Relaxed structures from a DFT study of these cases:
- an O vacancy with added 2 H near the interface of amorphous HfO2 on amorphous InGaZn4O7
- an O vacancy near the interface of amorphous HfO2 on amorphous InGaZn4O7

They can include metastable forms and reference structures, such as a clean host or a free molecule. Learned potentials proposed many of the starting structures, and made any amorphous part.

A periodic cell (Ga11H2Hf40In11O156Zn44, charge +4), relaxed in r2SCAN:
264
Lattice="11 0 0 0 11 0 0 0 26.5684" pbc="T T T"
O 4.359 8.585 0.132
O 2.911 6.476 0.636
O 10.894 7.138 0.582
In 1.558 2.536 0.804
O 9.7 9.534 0.893
O 6.729 8.993 0.959
Zn 0.155 10.815 1.089
Zn 7.315 7.144 1.165
O 6.16 5.574 1.298
Zn 5.896 1.794 1.434
O 1.315 4.47 1.455
Zn 2.834 8.365 1.467
O 1.839 9.964 1.513
In 7.968 10.528 1.612
O 5.151 10.986 1.567
Zn 4.411 6.034 1.947
O 10.909 1.606 1.987
Zn 3.307 0.04 2.198
Zn 10.177 7.976 2.214
O 7.821 1.46 2.314
O 2.67 1.871 2.437
O 5.461 3.247 2.589
O 8.951 4.147 2.609
Zn 5.521 9.161 2.6
Ga 9.338 2.379 2.729
Zn 6.977 4.385 2.652
O 8.436 7.267 2.794
O 4.219 7.804 2.858
Zn 1.498 5.165 3.21
O 3.477 5.408 3.58
O 0.155 6.516 3.64
O 7.07 9.963 3.612
Zn 1.017 1.843 3.693
In 3.778 3.218 3.716
O 10.284 9.175 3.928
O 4.042 10.563 4.037
In 9.117 5.693 4.09
Zn 5.832 0.286 4.378
O 1.765 3.51 4.418
Zn 8.231 8.656 4.428
O 9.997 1.887 4.472
O 7.172 4.87 4.58
Ga 3.63 7.03 4.585
O 2.226 8.361 4.584
Zn 10.172 10.958 4.685
Ga 0.446 7.958 4.765
O 5.062 2.073 5.039
O 1.326 0.305 5.093
Ga 2.779 10.025 5.192
Zn 6.429 3.36 5.419
O 5.102 7.377 5.647
O 8.353 7.183 5.667
O 10.129 4.941 5.844
Zn 1.111 4.652 5.889
Zn 6.601 6.154 6.001
Zn 9.62 3.051 6.07
O 8.983 10.451 6.132
O 2.438 6.077 6.19
O 6.062 10.859 6.392
O 0.176 7.94 6.587
Zn 5.45 8.988 6.626
Ga 1.26 1.316 6.658
O 7.824 2.419 6.729
Zn 4.722 1.306 6.77
O 5.491 4.524 6.849
Ga 7.74 0.514 6.942
O 0.502 2.945 6.917
O 3.323 9.47 6.92
Zn 3.807 5.269 7.31
In 9.585 6.533 7.292
Zn 10.241 9.559 7.326
O 2.924 1.105 7.458
Zn 2.073 7.672 7.499
O 0.317 0.178 7.783
O 7.818 5.437 7.956
O 6.454 8.327 8.225
In 6.713 3.612 8.365
O 5.305 2.022 8.521
Ga 2.705 10.427 8.521
Zn 0.747 3.873 8.671
O 10.877 5.615 8.743
O 3.628 6.876 8.667
O 9.455 8.38 8.725
O 7.769 0.278 8.769
O 2.727 4.082 8.769
O 1.62 8.981 8.987
Zn 3.406 2.305 9.184
Zn 4.714 8.36 9.247
Ga 0.357 0.912 9.48
In 6.857 6.454 9.454
Zn 5.801 0.53 9.608
In 7.767 9.352 9.737
O 4.276 10.213 9.659
O 10.794 2.594 9.8
O 2.154 0.76 9.937
O 5.481 4.905 9.996
In 3.421 5.514 10.23
In 10.951 8.896 10.243
O 7.434 3.078 10.411
Zn 8.305 1.313 10.473
Ga 10.386 5.882 10.459
O 10.235 10.881 10.453
O 6.184 8.021 10.688
O 8.509 6.098 10.822
O 4.191 2.006 11.146
O 6.911 10.973 11.119
Zn 5.634 3.379 11.303
O 0.458 7.159 11.264
O 8.987 8.898 11.462
Zn 8.463 4.248 11.587
In 3.479 10.928 11.614
Zn 10.766 2.586 11.745
O 10.457 4.517 11.721
O 2.421 4.605 11.821
O 3.803 6.958 11.874
Zn 2.622 2.748 12.003
O 1.816 9.744 12.151
Zn 2.07 7.839 12.254
Ga 5.308 7.925 12.287
Zn 9.498 10.599 12.276
O 9.131 1.571 12.366
Zn 8.434 7.349 12.405
O 4.847 9.616 12.844
O 1.156 1.918 12.9
Zn 6.508 10.817 12.983
O 5.135 4.093 13.126
Zn 0.36 5.439 13.16
Zn 3.468 5.398 13.296
O 6.655 7.179 13.332
O 8.21 4.119 13.535
O 3.807 0.821 13.72
Zn 6.581 5.191 13.811
O 1.766 6.608 13.807
O 9.621 6.612 13.824
Zn 1.271 10.61 13.805
O 6.591 1.637 13.886
Ga 8.326 2.307 13.909
O 10.313 9.999 13.919
O 7.492 9.7 14.238
Zn 10.518 8.172 14.387
Hf 4.767 2.386 14.473
O 2.906 3.421 14.744
O 10.861 4.178 14.688
Zn 4.158 10.082 14.698
O 4.296 6.824 14.751
Hf 1.056 2.551 14.899
O 2.394 9.37 15.118
O 9.461 1.621 15.262
H 4.827 5.077 15.301
Hf 6.78 7.996 15.346
Hf 9.284 5.261 15.409
O 1.195 0.639 15.462
O 7.316 5.979 15.494
Hf 8.927 10.473 15.474
H 4.729 6.702 15.64
Hf 2.337 7.316 15.653
O 5.113 4.301 15.81
O 0.406 7.578 16.004
O 5.379 9.361 16.129
O 8.506 8.443 16.197
O 8.132 3.827 16.255
O 4.682 1.845 16.407
O 7.571 0.553 16.567
O 10.446 9.883 16.626
O 1.464 2.988 16.831
O 2.698 5.723 16.759
Hf 3.247 3.929 16.995
O 5.681 6.923 16.996
Hf 1.449 10.213 16.957
O 9.619 6.011 17.238
Hf 8.741 2.195 17.308
Hf 6.558 4.896 17.408
O 2.862 8.495 17.426
Hf 10.147 7.969 17.617
Hf 5.902 0.883 17.709
Hf 4.745 8.433 17.929
O 1.959 0.666 18.143
O 7.014 2.838 18.187
O 10.124 3.501 18.198
O 10.12 0.948 18.286
O 4.749 4.325 18.392
Hf 0.764 2.207 18.606
O 0.535 9.173 18.634
O 4.945 10.314 18.659
O 7.544 5.832 18.857
O 8.739 8.705 18.948
O 7.482 0.538 19.08
O 2.224 3.878 19.133
Hf 9.463 5.157 19.287
O 0.158 6.636 19.263
O 5.082 1.732 19.377
O 5.536 7.718 19.734
Hf 9.205 10.679 19.7
Hf 4.101 3.385 20.162
Hf 7.571 7.755 20.347
O 8.58 3.613 20.405
Hf 1.552 5.527 20.388
Hf 4.323 0.073 20.495
Hf 7.129 2.1 20.523
Hf 1.101 8.822 20.482
O 0.521 1.992 20.58
O 2.4 10.34 20.591
O 2.593 7.384 20.658
O 10.788 4.638 20.872
O 8.915 1.15 21.015
O 8.873 6.438 20.998
O 10.807 10.344 21.038
O 3.262 1.729 21.132
O 5.825 3.598 21.135
O 8.229 9.569 21.287
O 3.303 4.837 21.377
O 6.049 0.597 21.488
Hf 4.575 7.433 21.639
Hf 9.956 2.778 21.688
O 4.657 9.509 21.78
Hf 1.54 0.768 21.918
O 10.934 7.92 22.054
O 6.616 8.03 22.184
O 1.246 5.804 22.472
O 5.611 5.931 22.508
O 7.654 2.579 22.691
Hf 9.983 5.998 22.678
Hf 6.492 10.074 22.741
O 1.412 3.02 22.85
Hf 9.868 9.888 22.898
O 10.757 1.061 23.042
O 1.475 9.689 22.985
Hf 6.385 4.169 23.064
O 10.094 3.987 23.322
Hf 2.672 4.409 23.326
O 3.53 7.462 23.362
O 8.092 5.515 23.498
Hf 1.488 7.648 23.501
O 4.494 3.461 23.636
O 8.21 10.864 23.591
O 2.493 0.87 23.734
O 8.86 8.181 23.724
Hf 7.021 7.155 24.138
O 5.657 0.609 24.248
O 6.003 8.946 24.52
Hf 0.332 2.443 24.584
O 10.875 6.73 24.553
Hf 7.642 1.495 24.681
O 2.354 5.755 24.827
O 10.7 9.719 24.792
Hf 4.047 1.822 24.873
O 7.096 3.569 25.042
Hf 1.802 10.417 24.996
Zn 9.008 4.131 25.064
O 9.423 2.067 25.205
O 5.527 6.064 25.166
O 2.068 8.42 25.306
O 2.306 3.029 25.356
Hf 3.86 7.164 25.457
Hf 9.795 8.141 25.708
O 10.885 4.124 25.796
O 3.597 0.027 25.85
O 8.097 7.103 25.925
O 0.835 0.93 26.036
Hf 5.497 10.175 26.155
O 7.204 0.416 26.349
Zn 5.827 4.394 26.328
O 4.974 2.618 26.428
Hf 1.029 5.673 26.439

A periodic cell (Ga11H2Hf40In11O156Zn44, charge +4), relaxed in r2SCAN:
264
Lattice="11 0 0 0 11 0 0 0 26.5684" pbc="T T T"
O 4.361 8.607 0.143
O 10.916 7.142 0.593
O 2.923 6.486 0.654
In 1.584 2.528 0.812
O 9.711 9.531 0.915
O 6.745 8.99 0.957
Zn 0.164 10.817 1.087
Zn 7.33 7.141 1.172
O 6.179 5.571 1.304
Zn 5.921 1.802 1.434
O 1.339 4.464 1.461
Zn 2.844 8.371 1.49
O 1.85 9.972 1.517
In 7.98 10.527 1.621
O 5.18 10.992 1.576
O 10.926 1.605 1.989
Zn 4.431 6.028 1.951
Zn 3.33 0.041 2.187
Zn 10.19 7.973 2.224
O 7.835 1.457 2.33
O 2.692 1.867 2.445
O 5.482 3.249 2.595
O 8.975 4.144 2.609
Zn 7.002 4.383 2.65
Zn 5.54 9.153 2.597
Ga 9.356 2.375 2.731
O 8.451 7.258 2.802
O 4.24 7.798 2.861
Zn 1.516 5.156 3.217
O 3.493 5.399 3.578
O 0.168 6.501 3.647
O 7.09 9.951 3.615
Zn 1.032 1.839 3.691
In 3.798 3.214 3.718
O 10.296 9.163 3.939
O 4.059 10.555 4.027
In 9.138 5.685 4.096
Zn 5.851 0.284 4.36
O 1.784 3.499 4.428
Zn 8.248 8.642 4.43
O 10.012 1.88 4.474
O 2.23 8.354 4.544
O 7.197 4.864 4.579
Ga 3.637 7.024 4.582
Zn 10.187 10.95 4.687
Ga 0.458 7.943 4.771
O 5.084 2.063 5.031
O 1.336 0.299 5.081
Ga 2.782 10.013 5.162
Zn 6.451 3.35 5.41
O 5.112 7.366 5.646
O 8.374 7.176 5.678
Zn 1.124 4.644 5.891
O 10.147 4.936 5.857
Zn 6.621 6.15 5.993
Zn 9.63 3.045 6.068
O 2.449 6.08 6.164
O 9.019 10.449 6.151
O 6.085 10.842 6.376
Ga 1.278 1.316 6.641
O 0.198 7.928 6.594
Zn 5.479 8.979 6.607
O 7.839 2.41 6.721
Zn 4.744 1.281 6.754
O 5.52 4.526 6.834
Ga 7.756 0.506 6.937
O 0.503 2.929 6.92
O 3.301 9.45 6.888
Zn 3.83 5.27 7.262
In 9.607 6.526 7.308
Zn 10.264 9.544 7.348
O 2.942 1.101 7.439
Zn 2.086 7.665 7.5
O 0.383 0.148 7.786
O 7.848 5.42 7.964
O 6.486 8.322 8.207
In 6.727 3.605 8.357
O 5.338 2.007 8.493
Ga 2.679 10.416 8.466
O 3.65 6.873 8.638
Zn 0.767 3.866 8.668
O 2.749 4.07 8.685
O 7.792 0.271 8.762
O 10.904 5.61 8.766
O 9.496 8.368 8.752
O 1.638 8.963 9.015
Zn 3.441 2.309 9.134
Zn 4.738 8.36 9.216
In 6.875 6.437 9.449
Ga 0.342 0.911 9.472
Zn 5.808 0.518 9.606
O 4.272 10.217 9.569
In 7.788 9.337 9.726
O 10.792 2.597 9.796
O 2.142 0.774 9.926
O 5.491 4.883 9.977
In 3.434 5.484 10.169
In 10.986 8.889 10.305
Zn 8.302 1.332 10.448
O 7.43 3.087 10.413
Ga 10.401 5.862 10.481
O 10.243 10.869 10.456
O 6.179 7.986 10.666
O 8.522 6.098 10.827
O 4.217 1.966 11.088
O 6.95 10.964 11.103
Zn 5.618 3.365 11.301
O 0.466 7.127 11.322
O 8.975 8.888 11.475
In 3.418 10.882 11.498
Zn 8.452 4.256 11.597
Zn 10.763 2.607 11.745
O 2.385 4.472 11.658
O 10.449 4.524 11.77
Zn 2.591 2.618 11.911
O 3.799 6.856 11.878
O 1.762 9.695 12.138
Zn 9.421 10.621 12.249
O 9.12 1.604 12.344
Zn 2.095 7.787 12.265
Ga 5.286 7.867 12.264
Zn 8.411 7.342 12.419
O 4.81 9.621 12.574
O 1.133 1.881 12.908
Zn 6.435 10.811 12.938
O 5.069 4.074 13.136
Zn 3.358 5.167 13.189
Zn 0.307 5.523 13.221
O 6.62 7.131 13.324
O 8.157 4.141 13.543
O 3.805 0.753 13.663
O 6.58 1.636 13.834
Zn 6.526 5.18 13.825
O 1.95 6.471 13.832
O 9.636 6.63 13.826
Zn 1.113 10.683 13.751
Ga 8.312 2.316 13.898
O 10.175 10.028 13.926
O 7.241 9.697 14.327
Zn 3.943 9.87 14.347
Hf 4.755 2.274 14.5
Zn 10.362 8.218 14.585
O 10.801 4.218 14.708
O 2.906 3.356 14.761
Hf 0.987 2.577 14.905
O 4.488 7.97 14.9
O 2.186 9.471 15.041
O 9.446 1.646 15.237
H 4.898 4.981 15.342
Hf 9.2 5.293 15.398
Hf 6.569 8.007 15.381
O 1.094 0.699 15.477
Hf 8.814 10.431 15.483
O 7.201 6.023 15.561
Hf 2.493 7.456 15.574
O 5.176 4.181 15.804
O 0.527 7.631 16.037
O 8.576 8.376 16.042
O 8.088 3.824 16.238
O 4.725 1.702 16.417
O 3.054 5.77 16.539
O 7.558 0.617 16.552
O 10.373 9.916 16.652
O 1.423 3.075 16.822
O 5.892 9.433 16.846
Hf 3.254 3.891 16.947
H 4.55 6.334 16.875
Hf 1.384 10.248 16.939
O 9.619 6.013 17.205
O 5.425 6.707 17.178
Hf 8.733 2.2 17.279
O 2.872 8.597 17.369
Hf 6.584 4.774 17.472
Hf 10.171 7.956 17.596
Hf 5.858 0.552 17.712
O 1.9 0.713 18.124
Hf 4.696 8.456 18.113
O 10.105 3.524 18.203
O 10.085 0.98 18.295
O 7.137 2.887 18.321
O 4.74 4.234 18.352
Hf 0.736 2.251 18.615
O 0.525 9.193 18.655
O 7.548 5.847 18.833
O 8.755 8.683 18.929
O 4.667 10.287 18.865
O 7.4 0.396 19.075
O 2.222 3.931 19.105
O 0.166 6.611 19.224
Hf 9.462 5.166 19.288
O 5.103 1.688 19.356
Hf 9.21 10.659 19.679
O 5.565 7.7 19.808
Hf 4.103 3.373 20.139
Hf 7.113 2.095 20.444
Hf 1.554 5.55 20.392
Hf 7.599 7.775 20.367
O 8.547 3.678 20.451
Hf 1.116 8.875 20.505
Hf 4.31 0.142 20.636
O 0.486 2.049 20.589
O 2.617 7.421 20.627
O 2.378 10.404 20.674
O 8.894 1.179 20.924
O 10.78 4.67 20.899
O 8.882 6.453 21.002
O 10.787 10.371 21.049
O 3.229 1.808 21.146
O 5.821 3.58 21.126
O 8.244 9.574 21.291
O 3.321 4.849 21.355
O 6.082 0.632 21.538
Hf 9.882 2.802 21.701
Hf 4.597 7.445 21.69
Hf 1.497 0.839 21.939
O 4.67 9.521 21.851
O 10.95 7.912 22.037
O 6.636 8.03 22.213
O 1.277 5.817 22.476
O 5.616 5.929 22.555
O 7.727 2.595 22.694
Hf 10.003 5.996 22.67
Hf 6.525 10.079 22.763
O 1.454 3.023 22.885
Hf 9.899 9.885 22.928
Hf 6.415 4.155 23.043
O 1.399 9.696 23.012
O 10.736 1.097 23.059
O 10.123 3.997 23.344
Hf 2.71 4.426 23.314
O 3.526 7.471 23.385
O 8.11 5.522 23.494
Hf 1.486 7.653 23.517
O 4.521 3.463 23.638
O 8.24 10.884 23.596
O 2.535 0.842 23.716
O 8.874 8.199 23.744
Hf 7.035 7.151 24.16
O 5.675 0.614 24.271
O 6.039 8.956 24.541
Hf 0.328 2.483 24.603
O 10.887 6.74 24.555
Hf 7.663 1.504 24.694
O 2.37 5.748 24.84
O 10.693 9.744 24.839
Hf 4.057 1.831 24.882
O 7.096 3.581 25.029
Hf 1.808 10.431 25.007
Zn 9.006 4.162 25.072
O 9.426 2.096 25.244
O 5.535 6.097 25.205
O 2.07 8.433 25.317
O 2.316 3.02 25.376
Hf 3.861 7.178 25.48
Hf 9.808 8.144 25.726
O 10.884 4.148 25.815
O 3.604 0.045 25.869
O 8.123 7.081 25.936
O 0.838 0.943 26.036
Hf 5.511 10.189 26.16
Zn 5.833 4.403 26.324
O 7.225 0.425 26.361
O 4.99 2.627 26.435
Hf 1.047 5.673 26.454

A periodic cell (Ga11H2Hf40In11O156Zn44, charge +4), relaxed in r2SCAN:
264
Lattice="11 0 0 0 11 0 0 0 26.5684" pbc="T T T"
O 4.37 8.581 0.132
O 10.912 7.128 0.599
O 2.922 6.468 0.657
In 1.57 2.529 0.815
O 9.71 9.519 0.919
O 6.741 8.979 0.966
Zn 0.154 10.813 1.096
Zn 7.329 7.134 1.18
O 6.176 5.568 1.293
O 1.865 9.973 1.442
Zn 5.905 1.798 1.456
O 1.332 4.462 1.47
Zn 2.851 8.364 1.484
In 7.979 10.52 1.624
O 5.18 10.985 1.567
O 10.915 1.603 1.985
Zn 4.434 6.02 1.965
Zn 3.326 0.041 2.18
Zn 10.19 7.966 2.236
O 7.825 1.464 2.303
O 2.681 1.864 2.445
O 5.448 3.273 2.569
O 8.96 4.149 2.614
Zn 5.537 9.155 2.611
Ga 9.344 2.38 2.728
Zn 6.986 4.383 2.656
O 8.445 7.265 2.806
O 4.232 7.8 2.86
Zn 1.509 5.173 3.22
O 3.485 5.412 3.591
O 7.088 9.962 3.61
Zn 1.02 1.851 3.694
In 3.785 3.22 3.724
O 0.161 6.519 3.651
O 10.292 9.179 3.941
O 4.053 10.561 4.02
In 9.121 5.695 4.104
Zn 5.847 0.284 4.37
O 1.773 3.515 4.424
Zn 8.247 8.667 4.446
O 10.006 1.891 4.466
O 2.222 8.375 4.548
O 7.175 4.882 4.575
Ga 3.625 7.04 4.594
Zn 10.181 10.963 4.703
Ga 0.451 7.961 4.783
O 5.085 2.075 5.018
O 1.337 0.317 5.081
Ga 2.782 10.031 5.173
Zn 6.442 3.369 5.43
O 8.354 7.194 5.681
O 5.097 7.397 5.654
Zn 1.117 4.668 5.889
O 10.135 4.958 5.86
Zn 6.601 6.173 5.997
Zn 9.629 3.06 6.065
O 2.438 6.11 6.173
O 8.999 10.466 6.152
O 6.086 10.848 6.373
Ga 1.28 1.334 6.643
O 0.179 7.953 6.603
Zn 4.745 1.286 6.743
O 7.841 2.439 6.71
Zn 5.453 8.996 6.65
O 5.508 4.566 6.834
O 0.504 2.951 6.903
O 3.3 9.481 6.903
Ga 7.745 0.535 6.955
Zn 3.821 5.307 7.281
In 9.581 6.556 7.313
O 2.944 1.131 7.442
Zn 10.241 9.571 7.363
Zn 2.067 7.686 7.522
O 0.376 0.168 7.777
O 7.821 5.476 7.991
O 6.454 8.347 8.257
O 5.372 2.042 8.428
In 6.731 3.652 8.359
Ga 2.676 10.445 8.489
Zn 0.746 3.894 8.651
O 2.724 4.113 8.685
O 3.631 6.895 8.676
O 7.818 0.312 8.771
O 10.884 5.64 8.755
O 9.473 8.398 8.771
O 1.629 8.984 9.019
Zn 3.444 2.356 9.109
Zn 4.71 8.383 9.282
Ga 0.342 0.933 9.464
In 6.843 6.499 9.487
O 4.262 10.242 9.608
Zn 5.735 0.659 9.716
O 10.748 2.615 9.741
In 7.763 9.399 9.75
O 2.133 0.786 9.923
O 5.482 4.935 10.003
In 3.416 5.485 10.194
In 10.977 8.918 10.313
Zn 8.31 1.376 10.425
O 7.437 3.136 10.414
Ga 10.368 5.909 10.462
O 10.244 10.895 10.451
O 6.158 8.067 10.742
O 8.501 6.146 10.835
O 4.309 2.001 10.915
O 6.945 0.006 11.109
Zn 5.627 3.407 11.309
O 0.472 7.138 11.306
O 8.969 8.932 11.502
In 3.4 10.892 11.513
Zn 8.435 4.308 11.611
Zn 10.778 2.666 11.671
O 2.458 4.434 11.733
O 10.44 4.567 11.745
O 3.816 6.937 11.896
Zn 2.805 2.588 12.109
O 1.716 9.714 12.11
Zn 2.091 7.83 12.235
Zn 9.463 10.668 12.25
O 9.132 1.64 12.319
Zn 8.37 7.382 12.425
Ga 5.275 7.988 12.362
O 4.782 9.741 12.757
O 1.077 1.953 12.874
Zn 6.491 10.828 12.95
O 5.017 4.073 13.181
Zn 3.436 5.304 13.17
Zn 0.345 5.55 13.177
O 3.634 1.094 13.349
O 6.601 7.135 13.36
O 8.121 4.169 13.549
O 6.582 1.665 13.79
O 1.967 6.532 13.826
O 9.648 6.638 13.789
Zn 1.165 10.678 13.754
Ga 8.313 2.337 13.864
Zn 6.423 5.154 13.918
O 10.227 10.041 13.924
O 7.261 9.696 14.362
Hf 4.778 2.252 14.561
Zn 10.378 8.207 14.556
O 10.815 4.245 14.678
Zn 4.163 10.198 14.663
Hf 0.934 2.541 14.796
O 2.868 3.19 14.978
O 4.564 8.069 14.961
O 2.325 9.625 15.049
O 9.458 1.654 15.201
Hf 9.191 5.299 15.338
Hf 6.622 7.975 15.411
O 1.057 0.737 15.504
Hf 2.585 7.592 15.502
Hf 8.864 10.431 15.464
O 7.186 5.961 15.568
O 4.775 0.705 15.926
O 5.152 3.691 16.038
O 0.616 7.804 16.014
O 8.668 8.331 15.993
O 8.139 3.806 16.234
O 3.067 5.853 16.463
O 7.61 0.59 16.556
H 4.613 6.315 16.708
O 10.368 9.964 16.702
O 1.201 3.344 16.826
Hf 3.272 4.033 16.934
Hf 1.403 10.263 16.931
H 0.554 4.054 16.995
O 6.062 9.279 16.997
O 9.746 5.993 17.127
O 5.45 6.645 17.125
Hf 8.741 2.183 17.262
Hf 6.543 4.691 17.403
O 2.906 8.614 17.355
Hf 10.223 7.945 17.571
Hf 5.883 0.352 17.666
O 1.94 0.811 18.05
Hf 4.71 8.332 18.132
O 10.124 3.525 18.214
O 10.091 0.99 18.33
O 7.147 2.844 18.309
O 4.696 4.341 18.417
O 0.575 9.194 18.643
Hf 0.721 2.221 18.697
O 7.581 5.792 18.747
O 8.805 8.633 18.927
O 4.682 10.168 18.874
O 7.397 0.309 19.066
O 2.187 3.911 19.092
O 5.042 1.631 19.213
O 0.18 6.602 19.23
Hf 9.443 5.157 19.284
Hf 9.217 10.615 19.669
O 5.575 7.599 19.815
Hf 4.097 3.338 20.117
Hf 7.114 2.049 20.384
O 8.537 3.65 20.432
Hf 1.545 5.521 20.414
Hf 7.606 7.759 20.361
Hf 1.116 8.835 20.498
Hf 4.296 0.109 20.589
O 0.465 2.011 20.623
O 2.626 7.387 20.625
O 2.363 10.377 20.658
O 8.881 1.148 20.903
O 10.761 4.651 20.913
O 8.869 6.428 20.994
O 3.216 1.768 21.12
O 5.812 3.501 21.106
O 10.783 10.329 21.051
O 8.232 9.548 21.274
O 3.303 4.788 21.35
O 6.06 0.616 21.488
Hf 9.835 2.779 21.723
Hf 4.6 7.413 21.694
O 4.667 9.497 21.822
Hf 1.501 0.795 21.965
O 10.956 7.876 22.038
O 6.632 8.007 22.212
O 1.283 5.788 22.488
O 5.61 5.883 22.525
O 7.756 2.575 22.682
Hf 9.998 5.978 22.676
Hf 6.508 10.07 22.743
O 1.458 2.986 22.889
Hf 9.9 9.86 22.935
Hf 6.419 4.12 23.021
O 1.403 9.674 23.022
O 10.73 1.064 23.064
Hf 2.712 4.389 23.322
O 10.123 3.979 23.356
O 3.529 7.448 23.388
O 8.104 5.505 23.477
Hf 1.489 7.628 23.523
O 4.528 3.434 23.63
O 8.235 10.861 23.574
O 2.53 0.814 23.733
O 8.887 8.169 23.738
O 5.683 0.599 24.242
Hf 7.041 7.135 24.16
O 6.048 8.945 24.526
Hf 0.335 2.452 24.605
O 10.889 6.714 24.563
Hf 7.666 1.474 24.692
O 2.374 5.72 24.842
O 10.693 9.723 24.844
Hf 4.067 1.809 24.882
O 7.103 3.56 25.011
Hf 1.817 10.404 25.038
Zn 9.014 4.125 25.08
O 9.429 2.07 25.242
O 5.541 6.075 25.189
O 2.067 8.4 25.324
O 2.33 2.999 25.374
Hf 3.864 7.145 25.483
Hf 9.811 8.127 25.735
O 10.898 4.115 25.823
O 3.623 0.021 25.861
O 8.12 7.074 25.937
O 0.842 0.928 26.04
Hf 5.522 10.161 26.16
O 7.243 0.379 26.339
Zn 5.848 4.386 26.32
O 5.019 2.6 26.421
Hf 1.048 5.662 26.456
